Relaxed structures: P63/mmc Mg(0001) on Fm-3m Ir(111)

3 cells of Mg(0001) on 4 of Ir(111), with [01-10] along [10-1]; the film is strained by −0.4% and −0.4% in the plane and +0.3% along its normal. The learned potential PET-MAD placed the film on the substrate, for up to three pairs of terminations. DFT then relaxed up to 6 Å on each side of the interface, with the rest of the substrate held and the rest of the film rigid, and the same atoms of each slab alone.

The interface (Ir24Mg15), relaxed in r2SCAN+rVV10:
39
Lattice="5.4201 0 0 -2.71 4.694 0 0 0 38.4" pbc="T T F"
Ir 1.359 0.781 7.395
Ir 4.069 0.781 7.395
Ir 0.004 3.128 7.395
Ir 2.714 3.128 7.395
Ir 0.003 1.563 9.559
Ir 2.713 1.563 9.559
Ir -1.352 3.91 9.559
Ir 1.358 3.91 9.559
Ir 0 0 11.761
Ir 2.71 0 11.761
Ir -1.355 2.347 11.761
Ir 1.355 2.347 11.761
Ir 1.348 0.78 13.98
Ir 4.057 0.788 13.976
Ir 0.003 3.13 13.976
Ir 2.709 3.134 13.987
Ir -0.018 1.566 16.184
Ir 2.678 1.571 16.197
Ir -1.341 3.9 16.192
Ir 1.352 3.937 16.187
Ir 0.039 0.001 18.35
Ir 4.03 2.309 18.396
Ir 1.285 2.402 18.355
Ir 2.704 0.023 18.456
Mg 4.488 0.209 20.684
Mg 2.001 1.665 20.673
Mg -0.788 3.374 20.668
Mg 0.102 1.756 23.247
Mg 2.804 0.186 23.301
Mg 2.81 3.32 23.253
Mg 4.609 0.178 25.828
Mg 1.899 1.743 25.828
Mg -0.811 3.307 25.828
Mg 2.803 0.175 28.43
Mg 0.093 1.739 28.43
Mg 2.803 3.304 28.43
Mg 4.61 0.178 31.052
Mg 1.9 1.743 31.052
Mg -0.81 3.308 31.052

The strained slab of P63/mmc Mg(0001) alone (Mg15), relaxed in r2SCAN+rVV10:
15
Lattice="5.4201 0 0 -2.71 4.694 0 0 0 24" pbc="T T F"
Mg 4.616 0.176 6.782
Mg 1.906 1.741 6.78
Mg -0.803 3.307 6.781
Mg 2.804 0.173 9.401
Mg 0.094 1.738 9.4
Mg 2.804 3.301 9.402
Mg 4.615 0.176 11.996
Mg 1.905 1.74 11.996
Mg -0.805 3.305 11.996
Mg 2.808 0.172 14.597
Mg 0.098 1.737 14.597
Mg 2.808 3.301 14.597
Mg 4.615 0.176 17.22
Mg 1.905 1.74 17.22
Mg -0.805 3.305 17.22
